Relaxed surfaces of Tm2O3 (Ia-3)

Miller indices refer to the conventional cell with roughly a = 10.4 Å. A slab's termination, or an adsorbate's site, needn't be the most stable one. Unless it was free, the lattice is the bulk crystal's, which may come from another functional.

A (111) slab (72 O and 48 Tm atoms), relaxed in r2SCAN:
120
Lattice="14.679 0 0 7.3395 12.7124 0 0 0 23.3688" pbc="T T F"
O 14.699 2.037 7.732
O 9.093 11.676 7.732
O 20.245 11.712 7.732
O 3.739 1.899 8.046
O 11.165 2.289 8.046
O 7.115 8.525 8.046
O 7.156 2.186 8.181
O 9.208 5.104 8.181
O 12.684 5.078 8.191
O 5.654 5.423 8.181
O 18.618 8.446 8.191
O 12.735 11.901 8.191
Tm 0 0 8.474
Tm 9.188 2.939 8.542
Tm 5.291 3.286 8.542
Tm 7.54 6.487 8.542
Tm 11.36 0.19 8.624
Tm 1.824 2.779 8.624
Tm 8.835 9.743 8.624
Tm 7.24 0.076 8.771
Tm 13.089 3.043 8.764
Tm 10.993 6.232 8.771
Tm 3.785 6.404 8.771
Tm 20.178 9.814 8.764
Tm 10.77 12.568 8.764
Tm 14.359 6.177 8.989
Tm 16.829 9.347 8.989
Tm 12.849 9.901 8.989
O 16.306 7.168 9.078
O 12.734 7.719 9.078
O 14.997 10.537 9.078
O 9.291 0.733 9.359
O 3.329 4.3 9.359
O 9.399 7.68 9.359
O 15.028 4.171 9.517
O 10.778 10.325 9.517
O 18.232 10.929 9.517
O 12.968 0.923 9.79
O 1.655 1.021 9.79
O 7.396 10.769 9.79
O 5.648 3.175 10.661
O 9.106 3.304 10.661
O 7.265 6.234 10.661
O 7.003 0.066 10.895
O 11.12 6.032 10.895
O 3.895 6.615 10.895
O 12.705 3.446 11.039
O 20.021 9.28 11.039
O 11.311 12.699 11.039
O 14.386 6.403 11.118
O 16.62 9.257 11.118
O 13.031 9.765 11.118
Tm 8.934 1.162 11.476
Tm 3.878 4.394 11.476
Tm 16.472 7.079 11.498
Tm 9.206 7.157 11.476
Tm 12.574 7.62 11.498
Tm 14.991 10.726 11.498
Tm 7.34 4.237 11.684
Tm 14.679 4.237 11.684
Tm 11.009 10.594 11.684
Tm 18.349 10.594 11.684
Tm 2.105 0.855 11.871
Tm 5.473 1.318 11.893
Tm 12.886 1.396 11.871
Tm 10.801 4.081 11.893
Tm 5.745 7.313 11.893
Tm 7.027 10.462 11.871
O 14.972 2.072 12.251
O 16.653 5.029 12.33
O 10.708 8.489 12.33
O 8.988 11.423 12.251
O 16.677 11.907 12.33
O 20.078 11.93 12.251
O 10.784 1.86 12.474
O 3.559 2.443 12.474
O 7.676 8.409 12.474
O 7.414 2.241 12.707
O 5.573 5.171 12.707
O 9.031 5.3 12.707
O 13.024 7.454 13.579
O 16.39 7.552 13.579
O 14.623 10.419 13.579
O 14.33 4.304 13.852
O 18.466 10.259 13.852
O 11.241 10.862 13.852
O 5.28 0.795 14.01
O 11.35 4.175 14.01
O 5.388 7.742 14.01
O 1.945 0.756 14.29
O 13.052 1.306 14.29
O 7.022 10.65 14.29
Tm 14.999 2.298 14.38
Tm 9.17 11.286 14.38
Tm 19.868 11.841 14.38
Tm 10.894 2.071 14.598
Tm 3.686 2.243 14.598
Tm 16.269 5.432 14.604
Tm 7.439 8.399 14.598
Tm 11.248 8.619 14.604
Tm 16.519 11.374 14.604
Tm 12.855 5.696 14.745
Tm 17.998 8.285 14.745
Tm 13.184 11.444 14.745
Tm 7.139 1.988 14.826
Tm 9.388 5.189 14.826
Tm 5.491 5.536 14.826
Tm 14.679 8.475 14.895
O 10.74 0.029 15.178
O 9.025 3.052 15.188
O 1.995 3.397 15.178
O 5.471 3.371 15.188
O 7.523 6.289 15.188
O 9.284 9.286 15.178
O 18.193 6.186 15.322
O 10.94 6.576 15.322
O 14.904 12.663 15.322
O 14.659 6.438 15.636
O 12.926 9.511 15.636
O 16.453 9.476 15.636

A (111) slab with OH added as an adsorbate (1 H, 73 O and 48 Tm atoms), relaxed in r2SCAN with the first 71 atoms held:
122
Lattice="14.679 0 0 7.3395 12.7124 0 0 0 23.3688" pbc="T T F"
O 14.699 2.037 6.482
O 9.093 11.676 6.482
O 20.245 11.712 6.482
O 3.739 1.899 6.796
O 11.165 2.289 6.796
O 7.115 8.525 6.796
O 7.156 2.186 6.931
O 9.208 5.104 6.931
O 12.684 5.078 6.941
O 5.654 5.423 6.931
O 18.618 8.446 6.941
O 12.735 11.901 6.941
Tm 0 0 7.224
Tm 9.188 2.939 7.292
Tm 5.291 3.286 7.292
Tm 7.54 6.487 7.292
Tm 11.36 0.19 7.374
Tm 1.824 2.779 7.374
Tm 8.835 9.743 7.374
Tm 7.24 0.076 7.521
Tm 13.089 3.043 7.514
Tm 10.993 6.232 7.521
Tm 3.785 6.404 7.521
Tm 20.178 9.814 7.514
Tm 10.77 12.568 7.514
Tm 14.359 6.177 7.739
Tm 16.829 9.347 7.739
Tm 12.849 9.901 7.739
O 16.306 7.168 7.828
O 12.734 7.719 7.828
O 14.997 10.537 7.828
O 9.291 0.733 8.109
O 3.329 4.3 8.109
O 9.399 7.68 8.109
O 15.028 4.171 8.267
O 10.778 10.325 8.267
O 18.232 10.929 8.267
O 12.968 0.923 8.54
O 1.655 1.021 8.54
O 7.396 10.769 8.54
O 5.648 3.175 9.411
O 9.106 3.304 9.411
O 7.265 6.234 9.411
O 7.003 0.066 9.645
O 11.12 6.032 9.645
O 3.895 6.615 9.645
O 12.705 3.446 9.789
O 20.021 9.28 9.789
O 11.311 12.699 9.789
O 14.386 6.403 9.868
O 16.62 9.257 9.868
O 13.031 9.765 9.868
Tm 8.934 1.162 10.226
Tm 3.878 4.394 10.226
Tm 16.472 7.079 10.248
Tm 9.206 7.157 10.226
Tm 12.574 7.62 10.248
Tm 14.991 10.726 10.248
Tm 7.34 4.237 10.434
Tm 14.679 4.237 10.434
Tm 11.009 10.594 10.434
Tm 18.349 10.594 10.434
Tm 2.105 0.855 10.621
Tm 5.473 1.318 10.643
Tm 12.886 1.396 10.621
Tm 10.801 4.081 10.643
Tm 5.745 7.313 10.643
Tm 7.027 10.462 10.621
O 14.972 2.072 11.001
O 8.988 11.423 11.001
O 20.078 11.93 11.001
O 16.669 5.043 11.071
O 10.713 8.489 11.085
O 16.673 11.903 11.08
O 3.562 2.438 11.224
O 7.673 8.409 11.223
O 10.795 1.892 11.268
O 7.409 2.243 11.456
O 5.569 5.176 11.458
O 8.996 5.318 11.452
O 16.398 7.564 12.329
O 14.615 10.432 12.331
O 13.004 7.398 12.367
O 14.363 4.373 12.552
O 18.45 10.26 12.608
O 11.248 10.863 12.608
O 11.3 4.277 12.684
O 5.283 0.787 12.763
O 5.38 7.751 12.762
O 13.084 1.208 12.896
O 7.028 10.636 13.045
O 1.92 0.764 13.083
Tm 9.17 11.299 13.133
Tm 19.877 11.847 13.121
Tm 14.883 2.38 13.217
Tm 3.657 2.228 13.347
Tm 16.283 5.437 13.328
Tm 7.437 8.402 13.344
Tm 11.266 8.576 13.348
Tm 16.536 11.417 13.349
Tm 11.101 2.186 13.479
Tm 17.996 8.298 13.505
Tm 13.182 11.452 13.505
Tm 7.181 2.01 13.576
Tm 9.378 5.183 13.566
Tm 5.493 5.525 13.576
Tm 14.66 8.455 13.613
Tm 12.858 5.515 13.667
O 10.762 0.077 13.928
O 1.99 3.416 13.917
O 5.478 3.362 13.928
O 7.509 6.293 13.941
O 9.296 9.273 13.912
O 9.071 3.063 13.951
O 18.201 6.197 14.074
O 10.939 6.557 14.128
O 14.904 12.673 14.08
O 14.695 6.44 14.402
O 12.924 9.506 14.385
O 16.439 9.493 14.372
O 12.888 3.326 14.708
H 12.983 3.257 15.663

A (111) slab with OH added as an adsorbate (1 H, 73 O and 48 Tm atoms, net moment 0.9 μB), relaxed in r2SCAN with the first 71 atoms held:
122
Lattice="14.679 0 0 7.3395 12.7124 0 0 0 23.3688" pbc="T T F"
O 14.699 2.037 6.482
O 9.093 11.676 6.482
O 20.245 11.712 6.482
O 3.739 1.899 6.796
O 11.165 2.289 6.796
O 7.115 8.525 6.796
O 7.156 2.186 6.931
O 9.208 5.104 6.931
O 12.684 5.078 6.941
O 5.654 5.423 6.931
O 18.618 8.446 6.941
O 12.735 11.901 6.941
Tm 0 0 7.224
Tm 9.188 2.939 7.292
Tm 5.291 3.286 7.292
Tm 7.54 6.487 7.292
Tm 11.36 0.19 7.374
Tm 1.824 2.779 7.374
Tm 8.835 9.743 7.374
Tm 7.24 0.076 7.521
Tm 13.089 3.043 7.514
Tm 10.993 6.232 7.521
Tm 3.785 6.404 7.521
Tm 20.178 9.814 7.514
Tm 10.77 12.568 7.514
Tm 14.359 6.177 7.739
Tm 16.829 9.347 7.739
Tm 12.849 9.901 7.739
O 16.306 7.168 7.828
O 12.734 7.719 7.828
O 14.997 10.537 7.828
O 9.291 0.733 8.109
O 3.329 4.3 8.109
O 9.399 7.68 8.109
O 15.028 4.171 8.267
O 10.778 10.325 8.267
O 18.232 10.929 8.267
O 12.968 0.923 8.54
O 1.655 1.021 8.54
O 7.396 10.769 8.54
O 5.648 3.175 9.411
O 9.106 3.304 9.411
O 7.265 6.234 9.411
O 7.003 0.066 9.645
O 11.12 6.032 9.645
O 3.895 6.615 9.645
O 12.705 3.446 9.789
O 20.021 9.28 9.789
O 11.311 12.699 9.789
O 14.386 6.403 9.868
O 16.62 9.257 9.868
O 13.031 9.765 9.868
Tm 8.934 1.162 10.226
Tm 3.878 4.394 10.226
Tm 16.472 7.079 10.248
Tm 9.206 7.157 10.226
Tm 12.574 7.62 10.248
Tm 14.991 10.726 10.248
Tm 7.34 4.237 10.434
Tm 14.679 4.237 10.434
Tm 11.009 10.594 10.434
Tm 18.349 10.594 10.434
Tm 2.105 0.855 10.621
Tm 5.473 1.318 10.643
Tm 12.886 1.396 10.621
Tm 10.801 4.081 10.643
Tm 5.745 7.313 10.643
Tm 7.027 10.462 10.621
O 14.972 2.072 11.001
O 8.988 11.423 11.001
O 20.078 11.93 11.001
O 16.665 5.039 11.078
O 10.72 8.485 11.091
O 16.673 11.904 11.081
O 3.561 2.44 11.224
O 7.677 8.41 11.225
O 10.801 1.894 11.269
O 7.408 2.241 11.454
O 5.567 5.176 11.458
O 8.989 5.319 11.452
O 16.39 7.564 12.327
O 14.614 10.427 12.33
O 12.999 7.382 12.382
O 14.355 4.351 12.571
O 18.45 10.265 12.608
O 11.245 10.856 12.606
O 11.292 4.301 12.673
O 5.282 0.787 12.76
O 5.381 7.752 12.761
O 13.092 1.225 12.923
O 7.029 10.64 13.048
O 1.927 0.76 13.069
Tm 9.17 11.294 13.132
Tm 19.874 11.854 13.123
Tm 14.926 2.346 13.186
Tm 3.673 2.229 13.346
Tm 16.295 5.428 13.326
Tm 7.432 8.403 13.346
Tm 11.267 8.6 13.346
Tm 16.538 11.421 13.35
Tm 11.089 2.194 13.496
Tm 17.994 8.298 13.498
Tm 13.184 11.454 13.502
Tm 7.177 2.005 13.573
Tm 9.357 5.176 13.563
Tm 5.489 5.528 13.576
Tm 14.664 8.473 13.611
Tm 12.847 5.49 13.683
O 10.762 0.084 13.928
O 9.059 3.067 13.944
O 2.001 3.41 13.915
O 5.481 3.365 13.928
O 7.505 6.295 13.948
O 9.296 9.269 13.92
O 18.197 6.198 14.071
O 10.929 6.562 14.123
O 14.904 12.671 14.079
O 14.693 6.438 14.4
O 12.928 9.509 14.385
O 16.438 9.492 14.375
O 12.697 3.398 14.779
H 12.818 3.295 15.726

A (111) slab with OH added as an adsorbate (1 H, 73 O and 48 Tm atoms), relaxed in r2SCAN with the first 71 atoms held:
122
Lattice="14.679 0 0 7.3395 12.7124 0 0 0 23.3688" pbc="T T F"
O 14.699 2.037 6.482
O 9.093 11.676 6.482
O 20.245 11.712 6.482
O 3.739 1.899 6.796
O 11.165 2.289 6.796
O 7.115 8.525 6.796
O 7.156 2.186 6.931
O 9.208 5.104 6.931
O 12.684 5.078 6.941
O 5.654 5.423 6.931
O 18.618 8.446 6.941
O 12.735 11.901 6.941
Tm 0 0 7.224
Tm 9.188 2.939 7.292
Tm 5.291 3.286 7.292
Tm 7.54 6.487 7.292
Tm 11.36 0.19 7.374
Tm 1.824 2.779 7.374
Tm 8.835 9.743 7.374
Tm 7.24 0.076 7.521
Tm 13.089 3.043 7.514
Tm 10.993 6.232 7.521
Tm 3.785 6.404 7.521
Tm 20.178 9.814 7.514
Tm 10.77 12.568 7.514
Tm 14.359 6.177 7.739
Tm 16.829 9.347 7.739
Tm 12.849 9.901 7.739
O 16.306 7.168 7.828
O 12.734 7.719 7.828
O 14.997 10.537 7.828
O 9.291 0.733 8.109
O 3.329 4.3 8.109
O 9.399 7.68 8.109
O 15.028 4.171 8.267
O 10.778 10.325 8.267
O 18.232 10.929 8.267
O 12.968 0.923 8.54
O 1.655 1.021 8.54
O 7.396 10.769 8.54
O 5.648 3.175 9.411
O 9.106 3.304 9.411
O 7.265 6.234 9.411
O 7.003 0.066 9.645
O 11.12 6.032 9.645
O 3.895 6.615 9.645
O 12.705 3.446 9.789
O 20.021 9.28 9.789
O 11.311 12.699 9.789
O 14.386 6.403 9.868
O 16.62 9.257 9.868
O 13.031 9.765 9.868
Tm 8.934 1.162 10.226
Tm 3.878 4.394 10.226
Tm 16.472 7.079 10.248
Tm 9.206 7.157 10.226
Tm 12.574 7.62 10.248
Tm 14.991 10.726 10.248
Tm 7.34 4.237 10.434
Tm 14.679 4.237 10.434
Tm 11.009 10.594 10.434
Tm 18.349 10.594 10.434
Tm 2.105 0.855 10.621
Tm 5.473 1.318 10.643
Tm 12.886 1.396 10.621
Tm 10.801 4.081 10.643
Tm 5.745 7.313 10.643
Tm 7.027 10.462 10.621
O 14.972 2.072 11.001
O 8.988 11.423 11.001
O 20.078 11.93 11.001
O 16.65 5.033 11.084
O 10.712 8.489 11.084
O 16.675 11.903 11.084
O 10.748 1.881 11.197
O 3.595 2.465 11.196
O 7.676 8.369 11.197
O 7.418 2.245 11.459
O 5.574 5.166 11.459
O 9.026 5.302 11.459
O 13.024 7.456 12.331
O 16.389 7.551 12.331
O 14.624 10.419 12.332
O 14.322 4.277 12.632
O 18.493 10.266 12.631
O 11.222 10.883 12.631
O 5.308 0.802 12.765
O 11.332 4.196 12.764
O 5.38 7.716 12.764
O 2.089 0.798 12.873
O 12.946 1.406 12.876
O 6.987 10.509 12.878
Tm 15.005 2.129 13.197
Tm 9.023 11.366 13.196
Tm 20.008 11.927 13.194
Tm 10.885 2.069 13.311
Tm 3.69 2.254 13.31
Tm 16.248 5.387 13.346
Tm 7.446 8.392 13.311
Tm 11.22 8.659 13.346
Tm 16.567 11.378 13.346
Tm 12.852 5.689 13.491
Tm 18.005 8.285 13.491
Tm 13.18 11.451 13.491
Tm 7.147 1.998 13.576
Tm 9.376 5.191 13.576
Tm 5.497 5.525 13.576
Tm 14.679 8.475 13.626
O 10.785 0.028 13.934
O 9.016 3.067 13.943
O 1.971 3.357 13.933
O 5.489 3.372 13.943
O 7.516 6.276 13.943
O 9.262 9.327 13.933
O 18.182 6.166 14.06
O 10.928 6.596 14.061
O 14.927 12.663 14.061
O 0.009 0.006 14.431
O 14.655 6.437 14.381
O 12.926 9.515 14.381
O 16.456 9.473 14.381
H 0.005 0.003 15.391

A (111) slab with OH added as an adsorbate (1 H, 73 O and 48 Tm atoms, net moment 1 μB), relaxed in HSE06+D4 with the first 71 atoms held:
122
Lattice="14.679 0 0 7.3395 12.7124 0 0 0 23.3688" pbc="T T F"
O 14.699 2.037 6.482
O 9.093 11.676 6.482
O 20.245 11.712 6.482
O 3.739 1.899 6.796
O 11.165 2.289 6.796
O 7.115 8.525 6.796
O 7.156 2.186 6.931
O 9.208 5.104 6.931
O 12.684 5.078 6.941
O 5.654 5.423 6.931
O 18.618 8.446 6.941
O 12.735 11.901 6.941
Tm 0 0 7.224
Tm 9.188 2.939 7.292
Tm 5.291 3.286 7.292
Tm 7.54 6.487 7.292
Tm 11.36 0.19 7.374
Tm 1.824 2.779 7.374
Tm 8.835 9.743 7.374
Tm 7.24 0.076 7.521
Tm 13.089 3.043 7.514
Tm 10.993 6.232 7.521
Tm 3.785 6.404 7.521
Tm 20.178 9.814 7.514
Tm 10.77 12.568 7.514
Tm 14.359 6.177 7.739
Tm 16.829 9.347 7.739
Tm 12.849 9.901 7.739
O 16.306 7.168 7.828
O 12.734 7.719 7.828
O 14.997 10.537 7.828
O 9.291 0.733 8.109
O 3.329 4.3 8.109
O 9.399 7.68 8.109
O 15.028 4.171 8.267
O 10.778 10.325 8.267
O 18.232 10.929 8.267
O 12.968 0.923 8.54
O 1.655 1.021 8.54
O 7.396 10.769 8.54
O 5.648 3.175 9.411
O 9.106 3.304 9.411
O 7.265 6.234 9.411
O 7.003 0.066 9.645
O 11.12 6.032 9.645
O 3.895 6.615 9.645
O 12.705 3.446 9.789
O 20.021 9.28 9.789
O 11.311 12.699 9.789
O 14.386 6.403 9.868
O 16.62 9.257 9.868
O 13.031 9.765 9.868
Tm 8.934 1.162 10.226
Tm 3.878 4.394 10.226
Tm 16.472 7.079 10.248
Tm 9.206 7.157 10.226
Tm 12.574 7.62 10.248
Tm 14.991 10.726 10.248
Tm 7.34 4.237 10.434
Tm 14.679 4.237 10.434
Tm 11.009 10.594 10.434
Tm 18.349 10.594 10.434
Tm 2.105 0.855 10.621
Tm 5.473 1.318 10.643
Tm 12.886 1.396 10.621
Tm 10.801 4.081 10.643
Tm 5.745 7.313 10.643
Tm 7.027 10.462 10.621
O 14.972 2.072 11.001
O 8.988 11.423 11.001
O 20.078 11.93 11.001
O 16.663 5.035 11.066
O 10.713 8.497 11.062
O 16.676 11.91 11.072
O 3.564 2.435 11.222
O 7.678 8.408 11.221
O 10.81 1.931 11.289
O 7.406 2.237 11.447
O 8.97 5.308 11.447
O 5.569 5.177 11.452
O 16.394 7.553 12.316
O 14.621 10.412 12.315
O 12.934 7.355 12.388
O 14.366 4.323 12.565
O 18.459 10.271 12.6
O 11.249 10.831 12.6
O 11.244 4.411 12.709
O 5.284 0.774 12.753
O 5.39 7.747 12.752
O 13.096 1.229 12.92
O 7.034 10.636 13.049
O 1.931 0.74 13.061
Tm 9.164 11.276 13.122
Tm 19.873 11.853 13.113
Tm 14.955 2.317 13.166
Tm 3.68 2.224 13.337
Tm 16.314 5.428 13.325
Tm 7.431 8.398 13.334
Tm 11.299 8.662 13.272
Tm 16.545 11.405 13.345
Tm 11.093 2.176 13.494
Tm 9.262 5.091 13.534
Tm 17.993 8.302 13.477
Tm 13.206 11.441 13.485
Tm 7.153 1.966 13.555
Tm 5.475 5.531 13.562
Tm 14.678 8.441 13.611
Tm 12.968 5.459 13.665
O 10.769 0.093 13.91
O 9.038 3.027 13.921
O 2.009 3.395 13.894
O 5.481 3.359 13.906
O 9.314 9.234 13.891
O 7.496 6.285 13.952
O 18.203 6.203 14.056
O 14.905 12.65 14.064
O 10.879 6.507 14.157
O 16.441 9.482 14.349
O 14.728 6.424 14.385
O 12.934 9.5 14.36
O 12.672 3.406 14.78
H 12.832 3.275 15.715

A (111) slab (72 O and 48 Tm atoms), relaxed in HSE06+D4 with the first 71 atoms held:
120
Lattice="14.679 0 0 7.3395 12.7124 0 0 0 23.3688" pbc="T T F"
O 14.699 2.037 6.482
O 9.093 11.676 6.482
O 20.245 11.712 6.482
O 3.739 1.899 6.796
O 11.165 2.289 6.796
O 7.115 8.525 6.796
O 7.156 2.186 6.931
O 9.208 5.104 6.931
O 12.684 5.078 6.941
O 5.654 5.423 6.931
O 18.618 8.446 6.941
O 12.735 11.901 6.941
Tm 0 0 7.224
Tm 9.188 2.939 7.292
Tm 5.291 3.286 7.292
Tm 7.54 6.487 7.292
Tm 11.36 0.19 7.374
Tm 1.824 2.779 7.374
Tm 8.835 9.743 7.374
Tm 7.24 0.076 7.521
Tm 13.089 3.043 7.514
Tm 10.993 6.232 7.521
Tm 3.785 6.404 7.521
Tm 20.178 9.814 7.514
Tm 10.77 12.568 7.514
Tm 14.359 6.177 7.739
Tm 16.829 9.347 7.739
Tm 12.849 9.901 7.739
O 16.306 7.168 7.828
O 12.734 7.719 7.828
O 14.997 10.537 7.828
O 9.291 0.733 8.109
O 3.329 4.3 8.109
O 9.399 7.68 8.109
O 15.028 4.171 8.267
O 10.778 10.325 8.267
O 18.232 10.929 8.267
O 12.968 0.923 8.54
O 1.655 1.021 8.54
O 7.396 10.769 8.54
O 5.648 3.175 9.411
O 9.106 3.304 9.411
O 7.265 6.234 9.411
O 7.003 0.066 9.645
O 11.12 6.032 9.645
O 3.895 6.615 9.645
O 12.705 3.446 9.789
O 20.021 9.28 9.789
O 11.311 12.699 9.789
O 14.386 6.403 9.868
O 16.62 9.257 9.868
O 13.031 9.765 9.868
Tm 8.934 1.162 10.226
Tm 3.878 4.394 10.226
Tm 16.472 7.079 10.248
Tm 9.206 7.157 10.226
Tm 12.574 7.62 10.248
Tm 14.991 10.726 10.248
Tm 7.34 4.237 10.434
Tm 14.679 4.237 10.434
Tm 11.009 10.594 10.434
Tm 18.349 10.594 10.434
Tm 2.105 0.855 10.621
Tm 5.473 1.318 10.643
Tm 12.886 1.396 10.621
Tm 10.801 4.081 10.643
Tm 5.745 7.313 10.643
Tm 7.027 10.462 10.621
O 14.972 2.072 11.001
O 8.988 11.423 11.001
O 20.078 11.93 11.001
O 16.652 5.029 11.07
O 10.709 8.489 11.07
O 16.676 11.906 11.07
O 10.785 1.862 11.216
O 3.56 2.441 11.216
O 7.674 8.409 11.216
O 7.412 2.24 11.448
O 5.573 5.174 11.448
O 9.033 5.299 11.448
O 13.021 7.455 12.319
O 16.391 7.549 12.319
O 14.625 10.421 12.319
O 14.33 4.302 12.595
O 18.467 10.26 12.595
O 11.239 10.863 12.595
O 5.277 0.797 12.754
O 11.35 4.172 12.754
O 5.391 7.744 12.754
O 1.943 0.755 13.035
O 13.053 1.306 13.035
O 7.022 10.652 13.035
Tm 14.999 2.299 13.12
Tm 9.17 11.286 13.12
Tm 19.868 11.84 13.12
Tm 10.892 2.07 13.334
Tm 3.686 2.244 13.334
Tm 16.268 5.432 13.339
Tm 7.44 8.398 13.334
Tm 11.25 8.62 13.339
Tm 16.52 11.372 13.339
Tm 12.855 5.696 13.475
Tm 17.997 8.284 13.475
Tm 13.185 11.444 13.475
Tm 7.137 1.987 13.56
Tm 9.39 5.188 13.56
Tm 5.492 5.538 13.56
Tm 14.679 8.475 13.625
O 10.74 0.029 13.905
O 9.023 3.052 13.914
O 1.995 3.397 13.905
O 5.471 3.372 13.914
O 7.525 6.289 13.914
O 9.284 9.286 13.905
O 18.194 6.187 14.044
O 10.94 6.575 14.044
O 14.903 12.663 14.044
O 14.655 6.439 14.362
O 12.928 9.514 14.362
O 16.454 9.472 14.362
